Relaxed surfaces of AlCo3Mn2 (P-3m1)

Miller indices refer to the conventional cell with roughly a = 4.0 Å, c = 4.9 Å. A slab's termination, or an adsorbate's site, needn't be the most stable one. Unless it was free, the lattice is the bulk crystal's, which may come from another functional.

A (21-30) slab (8 Al, 24 Co and 16 Mn atoms, net moment 80.7 μB), relaxed in r2SCAN:
48
Lattice="4.9104 0 0 0 10.5985 0 0 0 24.3327" pbc="T T F"
Co 0.988 9.949 7.207
Mn 3.418 9.885 7.18
Co 2.522 7.601 7.503
Al 0.066 7.637 7.62
Co 4.107 5.328 7.901
Mn 1.637 5.322 8.034
Co 0.856 2.98 8.367
Mn 3.314 3.023 8.455
Co 2.384 0.767 8.813
Al 4.865 0.755 8.967
Mn 1.652 9.074 9.333
Co 4.09 9.093 9.34
Mn 3.322 6.802 9.73
Co 0.872 6.811 9.756
Al 0.006 4.542 10.175
Co 2.463 4.541 10.179
Mn 1.594 2.281 10.617
Co 4.041 2.29 10.634
Mn 3.283 0.011 11.076
Co 0.852 10.593 11.083
Al 0.017 8.318 11.521
Co 2.478 8.315 11.516
Mn 1.629 6.047 11.943
Co 4.072 6.05 11.949
Co 0.838 3.791 12.384
Mn 3.282 3.794 12.39
Co 2.433 1.527 12.817
Al 4.893 1.523 12.812
Co 4.058 9.847 13.25
Mn 1.628 9.831 13.257
Co 0.87 7.551 13.698
Mn 3.316 7.561 13.716
Co 2.448 5.3 14.154
Al 4.905 5.3 14.158
Mn 1.588 3.04 14.603
Co 4.039 3.031 14.576
Co 0.821 0.749 14.993
Mn 3.258 0.768 14.999
Al 0.045 9.087 15.366
Co 2.526 9.074 15.52
Mn 1.596 6.818 15.878
Co 4.054 6.862 15.966
Mn 3.273 4.52 16.298
Co 0.803 4.514 16.432
Al 4.845 2.204 16.713
Co 2.389 2.241 16.83
Co 3.922 10.491 17.126
Mn 1.492 10.555 17.152

A (22-41) slab (11 Al, 33 Co and 22 Mn atoms, net moment 112.5 μB), relaxed in r2SCAN with the first 26 atoms held:
66
Lattice="6.9384 0 0 3.4692 10.023 0 0 0 24.9049" pbc="T T F"
Co 5.782 8.385 10.404
Al 3.469 9.223 10.574
Co 4.626 0.037 10.745
Mn 2.313 0.776 10.896
Co 6.938 1.605 11.065
Mn 4.626 2.434 11.234
Co 2.313 3.174 11.385
Al 6.938 4.011 11.556
Co 4.626 4.848 11.726
Mn 2.313 5.588 11.877
Co 6.938 6.417 12.046
Mn 4.626 7.245 12.215
Co 9.251 7.985 12.366
Al 6.938 8.822 12.537
Co 4.626 9.66 12.708
Mn 5.782 0.376 12.859
Co 3.469 1.205 13.028
Mn 1.156 2.034 13.197
Co 5.782 2.773 13.347
Al 3.469 3.611 13.518
Co 8.095 4.448 13.689
Mn 5.782 5.188 13.84
Co 3.469 6.016 14.009
Mn 8.095 6.845 14.178
Co 5.782 7.585 14.329
Al 3.469 8.422 14.5
Co 7.39 2.185 7.213
Mn 4.88 3.146 7.193
Co 2.438 3.721 7.515
Al 7.054 4.741 7.65
Co 4.717 5.565 7.674
Mn 2.347 6.298 7.937
Co 6.974 7.199 8.02
Mn 4.67 8.05 8.299
Co 9.252 8.807 8.329
Al 6.954 9.606 8.645
Co 1.2 0.514 8.672
Co 3.365 2.03 8.892
Mn 5.776 1.159 8.95
Mn 1.134 2.862 9.388
Co 5.789 3.549 9.388
Al 3.517 4.423 9.62
Co 8.123 5.242 9.756
Mn 5.798 5.988 9.872
Co 3.484 6.813 10.048
Mn 8.11 7.648 10.202
Co 8.093 9.254 14.673
Mn 5.773 10.002 14.851
Co 6.932 0.811 15.014
Mn 4.616 1.624 15.192
Co 2.293 2.38 15.306
Al 6.908 3.223 15.48
Co 4.607 4.051 15.668
Mn 2.289 4.769 15.76
Co 7.003 5.659 16.062
Mn 4.64 6.449 16.1
Co 9.207 7.147 16.391
Al 6.915 8.037 16.422
Co 4.626 8.839 16.709
Mn 9.226 9.602 16.754
Co 3.444 0.415 17.039
Mn 1.143 1.294 17.118
Co 5.711 2.025 17.372
Al 3.399 2.852 17.38
Co 8.01 3.711 17.627
Mn 5.68 4.465 17.761

A (20-23) slab (9 Al, 27 Co and 18 Mn atoms, net moment 90 μB), relaxed in r2SCAN with the first 20 atoms held:
54
Lattice="4.0059 0 0 2.0029 14.3097 0 0 0 24.8157" pbc="T T F"
Mn 2.003 6.477 10.533
Co 4.006 5.055 10.711
Mn 2.003 3.634 10.89
Co 4.006 2.274 11.135
Al 2.003 0.847 11.307
Co 2.003 13.729 11.479
Mn 4.006 12.37 11.723
Co 2.003 10.948 11.902
Mn 4.006 9.527 12.08
Co 2.003 8.168 12.325
Al 4.006 6.74 12.497
Co 2.003 5.313 12.669
Mn 4.006 3.953 12.914
Co 2.003 2.532 13.092
Mn 4.006 1.11 13.271
Co 4.006 14.061 13.515
Al 2.003 12.633 13.688
Co 4.006 11.206 13.86
Mn 2.003 9.847 14.104
Co 4.006 8.425 14.283
Mn 2.003 0.163 7.267
Co 4.006 1.697 7.279
Co 2.003 13.111 7.526
Co 2.003 10.401 7.842
Al 4.006 11.761 7.793
Mn 4.006 9.025 8.188
Co 2.003 7.566 8.267
Mn 4.006 6.143 8.557
Co 2.003 4.748 8.701
Co 2.003 1.999 8.846
Al 4.006 3.418 9.022
Mn 4.006 0.551 9.333
Co 4.006 13.46 9.519
Mn 2.003 12.042 9.698
Co 4.006 10.684 9.953
Al 2.003 9.262 10.11
Co 4.006 7.848 10.285
Mn 2.003 7.012 14.501
Co 4.006 5.633 14.717
Al 2.003 4.22 14.886
Co 4.006 2.794 15.048
Mn 2.003 1.429 15.295
Co 4.006 0.004 15.488
Mn 4.006 12.907 15.663
Co 2.003 11.45 15.946
Al 4.006 10.115 16.016
Co 2.003 8.758 16.313
Mn 4.006 7.341 16.44
Co 2.003 5.915 16.749
Mn 4.006 4.453 16.814
Co 2.003 3.074 17.143
Al 4.006 1.715 17.204
Co 2.003 0.401 17.475
Mn 2.003 13.23 17.657

A (11-24) slab (10 Al, 30 Co and 20 Mn atoms, net moment 101.5 μB), relaxed in r2SCAN:
60
Lattice="6.9384 0 0 0 9.3968 0 0 0 24.351" pbc="T T F"
Mn 1.244 0.258 7.037
Co 1.396 5.097 7.198
Al 0.077 2.683 7.504
Co 0.326 7.323 7.505
Co 5.825 0.533 7.702
Mn 5.844 5.16 7.768
Co 4.651 3.009 8.091
Mn 4.726 7.735 8.113
Co 3.411 5.581 8.44
Al 3.496 0.85 8.53
Co 2.268 8.037 8.634
Mn 2.336 3.429 8.855
Co 1.193 1.322 9.199
Mn 1.149 5.998 9.365
Co 0.019 3.869 9.563
Al 0.009 8.595 9.569
Mn 5.783 1.719 9.854
Co 5.782 6.427 9.861
Mn 4.628 4.301 10.235
Co 4.64 8.985 10.253
Co 3.477 2.135 10.59
Al 3.471 6.845 10.608
Mn 2.323 9.378 10.908
Co 2.328 4.687 10.953
Mn 1.161 2.579 11.316
Co 1.155 7.309 11.364
Co 0.005 0.441 11.649
Al 6.915 5.144 11.67
Co 5.787 2.979 11.96
Mn 5.776 7.687 11.988
Mn 4.631 0.869 12.363
Co 4.62 5.577 12.391
Al 3.492 3.413 12.681
Co 3.464 8.116 12.702
Co 2.314 1.248 12.987
Mn 2.309 5.977 13.035
Co 1.141 3.87 13.398
Mn 1.146 8.576 13.443
Al 6.937 1.712 13.744
Co 6.93 6.421 13.761
Mn 5.78 4.255 14.116
Co 5.768 8.968 14.098
Co 4.626 2.129 14.49
Mn 4.625 6.837 14.497
Co 3.45 4.687 14.788
Al 3.461 9.359 14.783
Mn 2.32 2.558 14.986
Co 2.277 7.234 15.152
Mn 1.134 5.127 15.496
Co 1.201 0.519 15.717
Al 6.912 7.707 15.821
Co 0.059 2.975 15.911
Mn 5.681 0.821 16.238
Co 5.757 5.547 16.26
Mn 4.563 3.396 16.583
Co 4.583 8.023 16.649
Co 3.143 1.234 16.846
Al 3.392 5.873 16.847
Co 2.073 3.459 17.153
Mn 2.225 8.299 17.315

A (22-41) slab (11 Al, 33 Co and 22 Mn atoms, net moment 111.9 μB), relaxed in r2SCAN with the first 26 atoms held:
66
Lattice="6.9384 0 0 3.4692 10.023 0 0 0 24.9032" pbc="T T F"
Co 6.938 6.417 10.404
Mn 4.626 7.245 10.573
Co 9.251 7.985 10.724
Al 6.938 8.822 10.894
Co 4.626 9.66 11.065
Mn 5.782 0.376 11.216
Co 3.469 1.205 11.385
Mn 1.156 2.034 11.554
Co 5.782 2.773 11.705
Al 3.469 3.611 11.876
Co 8.095 4.448 12.046
Mn 5.782 5.188 12.197
Co 3.469 6.016 12.366
Mn 8.095 6.845 12.535
Co 5.782 7.585 12.686
Al 3.469 8.422 12.857
Co 8.095 9.259 13.028
Mn 5.782 9.999 13.178
Co 6.938 0.805 13.347
Mn 4.626 1.633 13.516
Co 2.313 2.373 13.667
Al 6.938 3.21 13.838
Co 4.626 4.048 14.009
Mn 2.313 4.787 14.16
Co 6.938 5.616 14.329
Mn 4.626 6.445 14.498
Co 1.667 0.175 7.203
Mn 6.035 1.075 7.202
Co 3.592 1.724 7.517
Mn 1.275 2.748 7.602
Co 5.839 3.549 7.647
Al 3.523 4.328 7.983
Co 8.146 5.185 8.005
Mn 5.815 5.98 8.288
Co 3.518 6.812 8.364
Mn 8.118 7.614 8.595
Co 5.782 8.477 8.686
Co 4.539 0.059 8.891
Al 3.463 9.207 8.972
Mn 2.291 0.817 9.383
Co 6.955 1.579 9.389
Mn 4.672 2.438 9.577
Co 2.326 3.179 9.739
Al 6.954 4.008 9.889
Co 4.644 4.84 10.074
Mn 2.315 5.591 10.195
Co 9.236 7.194 14.649
Al 6.93 8.025 14.838
Co 4.623 8.866 14.994
Mn 9.233 9.6 15.173
Co 3.459 0.413 15.321
Mn 1.138 1.227 15.486
Co 5.745 1.987 15.626
Al 3.463 2.801 15.74
Co 8.17 3.636 16.055
Mn 5.785 4.403 16.1
Co 3.443 5.203 16.335
Mn 8.082 6.05 16.441
Co 5.755 6.814 16.695
Al 3.454 7.644 16.714
Co 8.088 8.446 17.054
Mn 5.751 9.265 17.096
Co 6.898 0.032 17.349
Mn 4.581 0.888 17.427
Co 2.187 1.72 17.576
Al 6.841 2.471 17.64

A (31-40) slab (11 Al, 33 Co and 22 Mn atoms, net moment 111.9 μB), relaxed in r2SCAN:
66
Lattice="4.9104 0 0 0 14.4434 0 0 0 24.5432" pbc="T T F"
Mn 1.771 12.271 7.151
Co 4.249 12.382 7.173
Al 0.146 3.863 7.509
Co 2.617 3.935 7.474
Co 0.909 9.993 7.699
Mn 3.373 10.055 7.785
Co 4.139 1.607 7.945
Mn 1.678 1.705 8.061
Co 2.504 7.761 8.354
Al 0.05 7.799 8.458
Co 0.741 13.937 8.647
Mn 3.23 13.883 8.82
Co 3.983 5.597 8.879
Mn 1.58 5.555 9.066
Al 0.044 11.665 9.421
Co 2.482 11.666 9.392
Co 0.89 3.319 9.703
Mn 3.338 3.322 9.668
Mn 1.637 9.444 9.995
Co 4.083 9.458 10.016
Co 2.447 1.119 10.335
Al 4.908 1.113 10.371
Mn 3.293 7.226 10.636
Co 0.854 7.227 10.655
Mn 1.608 13.333 11.001
Co 4.064 13.329 11.006
Co 2.453 4.999 11.282
Al 4.894 5.009 11.278
Co 0.863 11.102 11.646
Mn 3.301 11.108 11.646
Co 4.067 2.782 11.936
Mn 1.626 2.777 11.956
Al 0 8.888 12.272
Co 2.455 8.888 12.272
Co 0.844 0.551 12.608
Mn 3.285 0.556 12.587
Mn 1.61 6.669 12.897
Co 4.048 6.674 12.898
Al 0.016 12.768 13.265
Co 2.458 12.778 13.261
Co 0.846 4.447 13.537
Mn 3.303 4.443 13.542
Co 4.057 10.549 13.888
Mn 1.617 10.551 13.908
Al 0.002 2.22 14.172
Co 2.464 2.215 14.208
Co 0.828 8.318 14.527
Mn 3.273 8.332 14.548
Co 4.021 0.014 14.84
Mn 1.573 0.011 14.875
Al 4.867 6.112 15.122
Co 2.428 6.111 15.152
Mn 3.33 12.221 15.477
Mn 1.68 3.894 15.724
Co 0.927 12.179 15.664
Co 4.17 3.84 15.897
Al 4.86 9.978 16.086
Co 2.406 10.016 16.19
Mn 3.232 1.628 16.482
Co 0.772 1.726 16.599
Mn 1.538 7.722 16.758
Co 4.001 7.783 16.844
Al 4.765 13.913 17.035
Co 2.293 13.841 17.069
Co 0.662 5.395 17.37
Mn 3.14 5.505 17.393

A (10-11) slab (8 Al, 24 Co and 16 Mn atoms, net moment 80 μB), relaxed in r2SCAN:
48
Lattice="4.0059 0 0 0 12.0246 0 0 0 25.6136" pbc="T T F"
Co 0 2.041 7.264
Mn 2.003 0.527 7.564
Mn 0 6.651 7.593
Co 2.003 5.267 8.09
Co 0 11.273 8.098
Al 0 4.064 8.649
Al 2.003 10.004 8.6
Co 2.003 2.646 8.743
Co 0 8.732 8.954
Mn 0 1.321 9.507
Mn 2.003 7.365 9.501
Co 0 6.042 9.961
Co 2.003 12.011 9.977
Mn 2.003 4.667 10.425
Mn 0 10.673 10.447
Co 0 3.367 10.94
Co 2.003 9.378 10.947
Al 2.003 2.01 11.352
Al 0 8.035 11.394
Co 0 0.647 11.844
Co 2.003 6.665 11.831
Mn 0 5.373 12.341
Mn 2.003 11.387 12.359
Co 2.003 4.007 12.793
Co 0 10.034 12.821
Mn 0 2.653 13.255
Mn 2.003 8.667 13.273
Co 2.003 1.369 13.77
Co 0 7.375 13.783
Al 2.003 6.005 14.22
Al 0 0.006 14.262
Co 0 4.663 14.667
Co 2.003 10.673 14.674
Mn 2.003 3.367 15.166
Mn 0 9.374 15.189
Co 0 2.03 15.637
Co 2.003 7.998 15.652
Mn 2.003 0.695 16.106
Mn 0 6.675 16.112
Co 2.003 5.308 16.66
Co 0 11.395 16.871
Al 0 4.036 17.014
Al 2.003 9.976 16.965
Co 2.003 2.768 17.515
Co 0 8.773 17.523
Mn 0 1.489 18.05
Mn 2.003 7.39 18.021
Co 2.003 11.999 18.349

A (20-23) slab (9 Al, 27 Co and 18 Mn atoms, net moment 90 μB), relaxed in r2SCAN with the first 20 atoms held:
54
Lattice="4.0059 0 0 2.0029 14.3097 0 0 0 24.7496" pbc="T T F"
Mn 2.003 3.634 10.467
Co 4.006 2.274 10.711
Al 2.003 0.847 10.884
Co 2.003 13.729 11.056
Mn 4.006 12.37 11.3
Co 2.003 10.948 11.479
Mn 4.006 9.527 11.657
Co 2.003 8.168 11.902
Al 4.006 6.74 12.074
Co 2.003 5.313 12.246
Mn 4.006 3.953 12.491
Co 2.003 2.532 12.669
Mn 4.006 1.11 12.848
Co 4.006 14.061 13.092
Al 2.003 12.633 13.264
Co 4.006 11.206 13.437
Mn 2.003 9.847 13.681
Co 4.006 8.425 13.86
Mn 2.003 7.004 14.038
Co 4.006 5.645 14.283
Al 4.006 11.671 7.278
Co 2.003 13.194 7.283
Co 2.003 10.397 7.444
Mn 4.006 9.021 7.75
Co 2.003 7.562 7.822
Mn 4.006 6.129 8.136
Co 2.003 4.713 8.262
Co 2.003 1.97 8.603
Al 4.006 3.354 8.564
Co 4.006 13.498 8.891
Mn 4.006 0.628 8.997
Mn 2.003 12.011 9.303
Co 4.006 10.676 9.523
Al 2.003 9.248 9.689
Co 4.006 7.844 9.852
Mn 2.003 6.465 10.071
Co 4.006 5.042 10.296
Al 2.003 4.216 14.46
Co 4.006 2.79 14.618
Mn 2.003 1.426 14.882
Co 4.006 0.013 15.046
Mn 4.006 12.908 15.257
Co 2.003 11.508 15.487
Al 4.006 10.129 15.626
Co 2.003 8.673 15.831
Mn 4.006 7.334 16.026
Co 2.003 5.913 16.305
Mn 4.006 4.443 16.38
Co 2.003 3.072 16.723
Al 4.006 1.693 16.772
Co 2.003 0.334 17.088
Mn 2.003 13.229 17.217
Co 4.006 11.864 17.492
Mn 2.003 10.372 17.62
